Relaxed point defects in Cd2TeS (I-42d)

Each is one defect in a periodic cell, named by the atoms that it adds and removes. Nearby atoms may have rearranged, and its site needn't be the most stable one. Unless it was free, the lattice is the bulk crystal's, which may come from another functional.

Cd in place of one Te atom (Cd25S12Te11, charge -4), relaxed in r2SCAN:
48
Lattice="3.1091 -9.3274 -6.1895 3.1091 9.3274 -6.1895 9.3274 -3.1091 6.1895" pbc="T T T"
Te 6.139 -3.027 -9.348
Cd 4.746 -4.91 -7.822
Cd 7.809 -1.311 -7.847
Cd 4.697 1.361 -7.809
S 6.244 -6.283 -6.274
Te 3.096 -3.227 -6.165
Te 9.319 -3.112 -6.231
S 6.25 -0.013 -6.234
S 12.33 0.1 -6.118
S 6.355 6.124 -6.143
Cd 4.539 -8.278 -5.482
Cd 7.547 -4.739 -4.717
Cd 13.591 -4.389 -4.682
Cd 4.926 -1.61 -4.726
Cd 11.146 -1.592 -4.65
Cd 7.576 1.547 -4.677
Cd 4.842 4.735 -4.653
Te 3.243 -6.479 -3.305
S 6.079 -9.246 -3.237
Te 3.173 -0.054 -3.191
S 6.229 3.131 -3.159
Te 9.268 -6.295 -3.096
S 6.208 -3.189 -3.144
Te 9.308 -0.022 -3.075
S 12.225 -3.102 -2.858
Cd 4.541 -4.59 -1.675
Cd 7.831 4.501 -1.666
Cd 7.628 -8.117 -1.583
Cd 7.707 -1.816 -1.551
Cd 4.691 1.762 -1.638
Cd 10.89 1.86 -1.56
Cd 10.75 -4.563 -1.413
Cd 1.643 -1.515 -1.106
Cd 11.553 -10.084 -0.935
Cd 11.758 5.922 -0.553
S 9.19 3.048 -0.07
Te 6.231 -6.188 0
Te 6.081 -0.104 -0.007
Te 12.447 0.001 -0.039
S 9.212 -3.154 0.06
Cd 7.894 1.507 1.415
Cd 10.672 -1.599 1.517
Cd 10.611 -7.858 1.745
Cd 7.935 -4.71 1.722
Cd 4.427 -1.687 1.786
S 9.398 0.12 2.883
S 9.436 -6.168 3.2
Te 6.446 -2.957 3.328

Cd in place of one Te atom (Cd25S12Te11, charge +3, atomic moments summing to 0.5 μB), relaxed in r2SCAN:
48
Lattice="3.1091 -9.3274 -6.1895 3.1091 9.3274 -6.1895 9.3274 -3.1091 6.1895" pbc="T T T"
Te 6.276 -3.055 -9.307
Te 6.163 3.097 -9.263
Cd 4.68 -4.778 -7.693
Cd 7.744 -1.256 -7.704
Cd 4.667 1.275 -7.691
S 6.245 -6.152 -6.201
Te 9.326 -3.061 -6.236
Te 3.11 -3.031 -6.168
S 12.433 0.022 -6.163
Te 9.307 3.094 -6.169
S 6.197 -0.004 -6.141
Te 3.128 3.046 -6.145
S 6.273 6.165 -6.107
Cd 7.584 -4.573 -4.657
Cd 11.084 -1.571 -4.667
Cd 4.869 -1.514 -4.568
Cd 7.522 1.554 -4.624
Cd 4.862 4.613 -4.63
Cd 13.542 -4.899 -4.383
Cd 5.215 -7.392 -4.316
Te 9.283 -0.06 -3.153
S 6.241 -9.305 -3.069
Te 9.338 -6.184 -3.117
S 6.194 -3.113 -3.091
S 12.444 -3.074 -3.119
S 6.178 3.076 -3.089
Te 3.051 0.048 -3.004
S 12.392 3.11 -3.03
Cd 10.636 -10.269 -1.834
Cd 1.838 -2.024 -1.688
Cd 10.885 -4.411 -1.567
Cd 7.776 -1.826 -1.574
Cd 10.876 1.527 -1.57
Cd 7.633 4.444 -1.57
Cd 7.796 -7.93 -1.521
Cd 4.699 -4.464 -1.548
Cd 4.684 1.772 -1.48
Cd 11.223 4.875 -1.207
S 9.352 3.118 -0.109
S 9.354 -3.092 -0.021
Te 6.272 -0.022 -0.003
Cd 8.058 -4.701 1.397
Cd 10.728 -7.761 1.488
Cd 4.386 -1.425 1.468
Cd 10.632 -1.571 1.554
Cd 7.975 1.561 1.554
Te 6.308 -3.131 3.1
S 9.396 0.072 3.096

Cd in place of one Te atom (Cd25S12Te11, charge -1, atomic moments summing to 0.5 μB), relaxed in r2SCAN:
48
Lattice="3.1091 -9.3274 -6.1895 3.1091 9.3274 -6.1895 9.3274 -3.1091 6.1895" pbc="T T T"
Te 6.244 -2.988 -9.42
Te 6.24 3.031 -9.303
Cd 4.735 -4.759 -7.919
Cd 7.84 -1.306 -7.783
Cd 4.662 1.256 -7.765
S 6.276 -6.104 -6.337
Te 9.326 -3.147 -6.215
S 6.224 -0.051 -6.197
Te 3.128 3.056 -6.205
S 12.325 0.075 -6.148
Te 9.371 3.094 -6.131
S 6.397 6.097 -6.068
Cd 4.083 -7.2 -5.656
Cd 13.58 -4.711 -4.784
Cd 4.851 -1.572 -4.652
Cd 11.111 -1.613 -4.655
Cd 7.552 1.514 -4.657
Cd 7.556 -4.687 -4.637
Cd 4.885 4.623 -4.635
S 6.118 -9.293 -3.194
Te 9.292 -6.268 -3.085
S 12.38 -3.175 -3.065
S 6.202 -3.139 -3.109
Te 3.048 -0.088 -3.063
Te 9.311 -0.066 -3.099
S 6.233 3.074 -3.101
S 12.472 3.09 -3.041
Cd 7.639 -8.068 -1.626
Cd 4.71 -4.537 -1.561
Cd 4.644 1.721 -1.597
Cd 10.89 1.727 -1.573
Cd 7.81 4.46 -1.612
Cd 10.835 -4.497 -1.515
Cd 7.745 -1.817 -1.532
Cd 1.617 -1.92 -1.299
Cd 11.14 -10.341 -1.244
Cd 12.215 5.918 -0.19
S 9.209 2.96 -0.085
Te 12.425 -6.287 -0.008
S 9.294 -3.149 0.023
Te 6.117 -0.1 -0.009
Cd 10.665 -1.597 1.544
Cd 7.879 1.479 1.483
Cd 10.622 -7.803 1.62
Cd 7.992 -4.656 1.656
Cd 4.479 -1.596 1.766
S 9.361 0.067 2.987
Te 6.452 -2.994 3.344

One interstitial Cd atom (Cd49S24Te24, charge +2), relaxed in r2SCAN:
97
Lattice="-9.3274 -9.3274 -6.1895 9.3274 -9.3274 -6.1895 6.2183 -6.2183 12.379" pbc="T T T"
Cd 1.799 -17.083 -10.834
Te 0.001 -15.541 -9.32
Cd 1.529 -13.765 -7.764
Cd -4.616 -13.766 -7.744
Cd 1.735 -19.821 -7.565
Te 3.055 -15.602 -6.251
Te -3.096 -15.541 -6.184
S -6.184 -12.429 -6.211
S 0.004 -12.447 -6.203
Te 3.143 -9.34 -6.167
S 6.27 -12.468 -6.128
Cd -4.85 -10.881 -4.658
Cd 1.317 -10.89 -4.682
Cd -1.304 -7.78 -4.688
Cd 4.896 -20.243 -4.639
Cd 1.317 -17.099 -4.604
Cd -1.312 -13.995 -4.645
Cd 4.602 -13.995 -4.645
Cd 7.776 -13.999 -4.641
Cd 7.612 -10.71 -4.614
Cd 4.905 -7.742 -4.648
S 6.269 -15.526 -3.157
Te 3.142 -18.645 -3.117
S 0.009 -15.537 -3.085
Te -3.096 -12.444 -3.114
S -6.188 -9.322 -3.112
S -0.005 -9.339 -3.116
S 6.223 -9.29 -3.07
Te -3.109 -6.244 -3.146
Te 3.125 -6.196 -3.105
Te 3.057 -12.391 -3.035
Te 9.414 -12.421 -3.001
Cd 1.734 -8.174 -1.714
Cd -1.545 -4.431 -1.746
Cd -1.529 -10.702 -1.567
Cd -4.62 -8.001 -1.568
Cd 4.685 -23.086 -1.538
Cd -1.539 -16.876 -1.541
Cd 4.65 -16.916 -1.504
Cd 1.533 -14.227 -1.512
Cd 4.715 -10.664 -1.536
Cd 7.801 -7.958 -1.539
Cd 7.783 -14.233 -1.349
Te 0.079 -6.247 -0.1
S 3.132 -21.76 -0.008
Te 0.034 -18.646 -0.016
Te 6.263 -18.645 -0.004
S 9.381 -15.586 0.047
S -3.087 -15.535 -0.008
S 3.136 -15.532 -0.006
Te 0.002 -12.435 0.027
Te 6.22 -12.426 0.05
S -3.113 -9.377 -0.035
S 3.147 -9.346 0.014
S 9.321 -9.322 0.018
Cd 4.452 -20.192 1.521
Cd 1.806 -17.102 1.535
Cd -1.729 -7.955 1.509
Cd 1.919 -4.669 1.539
Cd 8.017 -17.118 1.59
Cd -1.771 -13.998 1.559
Cd 4.449 -14.013 1.582
Cd 10.684 -14.012 1.601
Cd 1.805 -10.908 1.55
Cd 8.026 -10.888 1.589
Cd 4.484 -7.781 1.554
S 3.131 -18.655 3.078
S 9.356 -18.684 3.112
Te 6.248 -15.552 3.107
Te 12.488 -15.568 3.112
Te 0.038 -15.538 3.072
S -3.097 -12.441 3.099
S 3.129 -12.444 3.101
S 9.366 -12.44 3.111
Te 0.051 -9.342 3.117
Te 6.243 -9.33 3.108
S 3.139 -6.238 3.103
Cd 4.673 -17.329 4.629
Cd 10.868 -17.292 4.608
Cd 1.571 -13.769 4.641
Cd 7.813 -13.781 4.642
Cd -1.542 -11.119 4.635
Cd 4.691 -11.121 4.635
Cd 10.919 -11.092 4.639
Cd 4.703 -4.891 4.628
Cd 1.601 -7.56 4.664
Te 3.126 -15.551 6.173
Te -3.047 -15.543 6.155
S 0.013 -12.438 6.178
S 6.251 -12.448 6.172
Te 3.144 -9.345 6.192
Te 3.122 -3.15 6.203
Cd 1.332 -10.877 7.707
Cd 7.577 -10.881 7.684
Cd 4.912 -7.763 7.699
S 6.272 -9.304 9.237
Cd 7.831 -7.996 10.791

Te in place of one Cd atom (Cd47S24Te25, charge +2), relaxed in r2SCAN:
96
Lattice="-9.3274 -9.3274 -6.1895 9.3274 -9.3274 -6.1895 6.2183 -6.2183 12.379" pbc="T T T"
Te 1.923 -17.093 -10.827
Te 0.001 -15.623 -9.298
Cd -4.647 -13.796 -7.746
Cd 1.646 -13.741 -7.692
Te 3.115 -15.57 -6.168
Te -3.029 -15.548 -6.234
S -0.002 -12.466 -6.229
S 6.246 -12.438 -6.186
Te -3.16 -9.306 -6.161
Te 3.095 -9.341 -6.183
Cd 4.876 -20.187 -4.674
Cd 1.321 -10.912 -4.652
Cd 1.345 -17.115 -4.597
Cd -1.293 -13.998 -4.622
Cd 4.915 -14.004 -4.639
Cd -4.851 -10.948 -4.619
Cd -1.329 -7.771 -4.633
Cd 4.845 -7.784 -4.637
Cd 7.506 -10.974 -4.536
Te 3.127 -18.671 -3.076
S 0.018 -15.552 -3.08
S 6.223 -15.557 -3.085
Te -3.075 -12.457 -3.075
Te 3.105 -12.466 -3.118
Te 9.345 -12.505 -3.101
S 6.196 -9.352 -3.107
S 0.001 -9.344 -3.115
Te -3.16 -6.237 -3.108
Te 3.103 -6.222 -3.084
S -6.259 -9.53 -2.923
Cd 4.616 -22.937 -1.607
Cd 4.636 -10.712 -1.552
Cd 1.559 -8.032 -1.562
Cd -1.57 -4.47 -1.567
Cd -1.535 -16.886 -1.546
Cd 4.65 -16.855 -1.543
Cd 1.57 -14.226 -1.536
Cd 7.773 -14.249 -1.525
Cd -1.523 -10.665 -1.542
Cd 7.722 -8.174 -1.47
Cd -4.661 -8.016 -1.507
Cd 10.797 -10.849 -1.37
Te 6.236 -24.804 0.03
Te 0 -18.648 0.03
Te 6.242 -18.605 0.009
S -3.092 -15.556 -0.007
S 3.114 -15.545 0.019
S 9.36 -15.539 0.031
Te 0.032 -12.43 0.002
Te 6.231 -12.446 -0.005
S -3.09 -9.337 -0.005
S 3.136 -9.327 -0.02
Te -0.006 -6.238 -0.041
S 3.133 -3.136 0.011
S 9.33 -9.369 0.07
Cd 4.401 -20.13 1.448
Cd -1.763 -13.987 1.501
Cd 4.444 -13.979 1.542
Cd 1.815 -10.877 1.531
Cd -1.784 -7.752 1.534
Cd 4.491 -7.781 1.503
Cd 1.786 -4.731 1.511
Cd 1.803 -17.108 1.561
Cd 8.002 -17.043 1.585
Cd 10.694 -14.045 1.633
Cd 7.98 -10.936 1.606
S -3.098 -12.42 3.048
Te 0.061 -9.259 3.037
S 3.143 -18.672 3.108
S 9.335 -18.64 3.095
Te 0.006 -15.53 3.079
Te 6.207 -15.52 3.121
S 9.347 -12.467 3.127
S 3.129 -12.416 3.097
Te 6.229 -9.324 3.099
S 3.146 -6.238 3.056
Te 12.516 -15.58 3.179
Cd -1.626 -10.929 4.473
Cd 1.57 -13.758 4.593
Cd 4.685 -11.096 4.646
Cd 1.578 -7.512 4.648
Cd 4.684 -4.926 4.615
Cd 4.649 -17.286 4.665
Cd 10.878 -17.326 4.675
Cd 7.765 -13.753 4.675
Cd 10.851 -11.08 4.653
S -0.039 -12.254 6.039
S 6.214 -12.42 6.217
S 12.415 -12.431 6.213
Te 3.134 -9.299 6.183
Te 3.152 -3.21 6.25
Cd 1.369 -10.812 7.73
Cd 4.928 -7.773 7.736
Cd 7.547 -10.87 7.762
S 6.227 -9.302 9.333
Cd 7.88 -8.035 10.8

One Cd vacancy (Cd47S24Te24, charge -2), relaxed in r2SCAN:
95
Lattice="-9.3274 -9.3274 -6.1895 9.3274 -9.3274 -6.1895 6.2183 -6.2183 12.379" pbc="T T T"
Te 0.196 -18.488 -12.139
Te 0.197 -15.7 -9.506
Cd 1.615 -19.951 -7.773
Cd 1.433 -13.863 -7.837
Cd -4.675 -13.735 -7.705
S 0.002 -18.647 -6.21
Te -3.087 -15.558 -6.228
Te 3.115 -15.538 -6.229
S -6.227 -12.41 -6.177
S 0.004 -12.449 -6.2
S 6.22 -12.426 -6.188
Te 3.118 -9.324 -6.186
Cd 7.627 -10.79 -4.766
Cd 1.353 -17.094 -4.685
Cd 4.881 -13.997 -4.668
Cd 1.325 -10.887 -4.656
Cd 4.898 -20.244 -4.62
Cd -1.341 -13.995 -4.649
Cd -4.982 -10.797 -4.573
Cd -1.373 -7.765 -4.635
Cd 4.923 -7.767 -4.642
Te 3.108 -18.655 -3.103
S 0.011 -15.553 -3.101
S 6.215 -15.542 -3.094
Te -3.12 -12.432 -3.115
Te 3.118 -12.422 -3.091
Te 9.317 -12.416 -3.096
S -6.282 -9.27 -3.098
S -0.006 -9.331 -3.096
S 6.248 -9.324 -3.104
Te -3.146 -6.223 -3.081
Te 3.121 -6.212 -3.092
Cd 7.892 -7.897 -1.672
Cd 1.561 -14.211 -1.551
Cd 7.795 -14.21 -1.563
Cd 4.702 -10.636 -1.569
Cd -4.708 -8.094 -1.576
Cd 1.551 -7.989 -1.553
Cd -1.578 -4.437 -1.57
Cd -1.544 -16.877 -1.543
Cd 4.678 -16.891 -1.532
Cd -1.565 -10.675 -1.547
Cd 4.779 -23.197 -1.414
S 3.138 -21.758 0.013
Te 0.01 -18.662 0.001
Te 6.207 -18.679 0.004
S 9.33 -15.553 0.012
S -3.101 -15.547 0.009
S 3.111 -15.541 0.004
Te 12.432 -12.454 0.014
Te 0.002 -12.443 0.011
Te 6.228 -12.434 0.002
S -3.101 -9.344 0.022
S 3.119 -9.324 -0.011
Te 0.004 -6.203 -0.002
Cd 7.989 -17.137 1.538
Cd 1.782 -10.869 1.549
Cd 8.024 -10.861 1.53
Cd -1.775 -7.768 1.546
Cd 4.459 -7.755 1.531
Cd 1.775 -17.091 1.576
Cd -1.767 -14.007 1.593
Cd 4.45 -13.985 1.555
Cd 10.673 -14.012 1.577
Cd 1.774 -4.631 1.564
Cd 4.517 -20.294 1.682
S 3.114 -18.657 3.107
S 9.313 -18.681 3.096
Te 0.007 -15.556 3.134
Te 6.229 -15.546 3.103
Te 12.455 -15.54 3.15
S -3.11 -12.453 3.121
S 3.12 -12.426 3.091
S 9.332 -12.426 3.104
Te 0.004 -9.316 3.096
Te 6.221 -9.329 3.094
S 3.118 -6.218 3.095
Cd 10.866 -17.357 4.622
Cd 4.674 -4.877 4.647
Cd 4.64 -17.307 4.674
Cd 7.773 -13.754 4.655
Cd 1.499 -13.679 4.683
Cd -1.503 -11.15 4.682
Cd 4.648 -11.085 4.66
Cd 10.921 -11.12 4.661
Cd 1.57 -7.56 4.656
Te 3.075 -15.533 6.195
S -0.073 -12.5 6.203
S 6.215 -12.421 6.207
Te 3.091 -9.339 6.232
Cd 1.222 -10.98 7.687
Cd 7.544 -10.858 7.767
Cd 4.874 -7.768 7.756
S 6.227 -9.299 9.311
Cd 7.659 -7.887 10.958

One S vacancy (Cd48S23Te24, charge -2), relaxed in r2SCAN:
95
Lattice="-9.3274 -9.3274 -6.1895 9.3274 -9.3274 -6.1895 6.2183 -6.2183 12.379" pbc="T T T"
Cd 1.778 -17.083 -10.847
Te -0.006 -15.515 -9.329
Cd 1.032 -19.56 -7.838
Cd -4.528 -13.912 -7.706
Cd 1.59 -13.87 -7.702
Te 2.891 -21.526 -6.353
S 0.007 -12.486 -6.18
S 6.147 -12.515 -6.227
Te 3.082 -9.34 -6.185
Te 2.881 -15.77 -6.042
Cd 4.784 -20.234 -4.687
Cd -1.34 -14.128 -4.684
Cd 4.761 -14.101 -4.705
Cd 7.505 -10.987 -4.651
Cd 4.899 -7.805 -4.656
Cd -4.901 -10.897 -4.648
Cd 1.346 -10.946 -4.626
Cd -1.356 -7.781 -4.628
Cd 0.91 -17.574 -4.54
Te 9.362 -12.522 -3.19
S 6.228 -9.36 -3.158
S -6.235 -9.349 -3.155
S 6.222 -15.51 -3.109
Te -3.103 -12.491 -3.142
Te 3.158 -12.445 -3.054
S -0.011 -9.365 -3.11
Te -3.174 -6.262 -3.078
Te 3.122 -6.232 -3.104
Te 3.185 -18.63 -3.026
S -0.01 -15.546 -3.023
Cd -1.595 -10.683 -1.562
Cd 8.27 -8.485 -1.644
Cd 1.582 -8.054 -1.58
Cd -1.579 -4.474 -1.574
Cd 4.672 -23.108 -1.536
Cd -1.645 -16.837 -1.545
Cd 4.712 -16.834 -1.515
Cd 1.549 -14.219 -1.533
Cd 7.755 -14.124 -1.546
Cd 4.79 -10.684 -1.515
Cd -4.789 -8.018 -1.514
Te 6.438 -6.474 -0.158
Te -0.008 -6.272 -0.062
S 3.182 -3.186 -0.051
S 3.118 -21.769 0.006
Te 0.007 -18.61 -0.022
Te 6.271 -18.62 0.01
S 3.172 -15.473 0.037
S 9.336 -15.504 -0.005
Te 0.002 -12.412 0.016
S -3.139 -9.34 -0.013
S 3.156 -9.333 -0.017
Te -0.014 -0.049 0.006
Te 6.487 -12.222 0.133
Cd 4.462 -20.184 1.516
Cd 1.811 -17.079 1.536
Cd -1.791 -13.981 1.542
Cd 4.591 -13.854 1.481
Cd 10.661 -13.859 1.504
Cd 1.804 -10.845 1.543
Cd -1.807 -7.77 1.531
Cd 4.54 -7.747 1.518
Cd 1.796 -4.728 1.476
Cd 8.058 -17.073 1.572
Cd 8.495 -10.342 1.579
S 3.121 -18.661 3.094
S 9.329 -18.68 3.127
Te -0.008 -15.554 3.086
Te 6.236 -15.527 3.089
Te 12.399 -15.49 3.065
S -3.143 -12.429 3.072
S 3.134 -12.422 3.077
S 9.325 -12.405 3.128
Te 0.005 -9.298 3.082
Te 6.188 -9.349 3.127
S 3.141 -6.22 3.067
Cd 4.709 -17.348 4.633
Cd 10.882 -17.298 4.629
Cd 1.583 -13.775 4.614
Cd 7.787 -13.733 4.642
Cd -1.576 -11.088 4.604
Cd 10.914 -11.098 4.622
Cd 1.554 -7.499 4.63
Cd 4.642 -11.086 4.677
Cd 4.542 -4.759 4.681
S 0.002 -12.433 6.131
Te 3.119 -15.569 6.166
S 6.208 -12.43 6.224
Te 3.073 -9.303 6.21
S 6.13 -6.15 6.199
Cd 1.305 -10.893 7.729
Cd 7.586 -10.852 7.727
Cd 4.864 -7.751 7.754
S 6.206 -9.328 9.282
Cd 7.801 -8.033 10.85
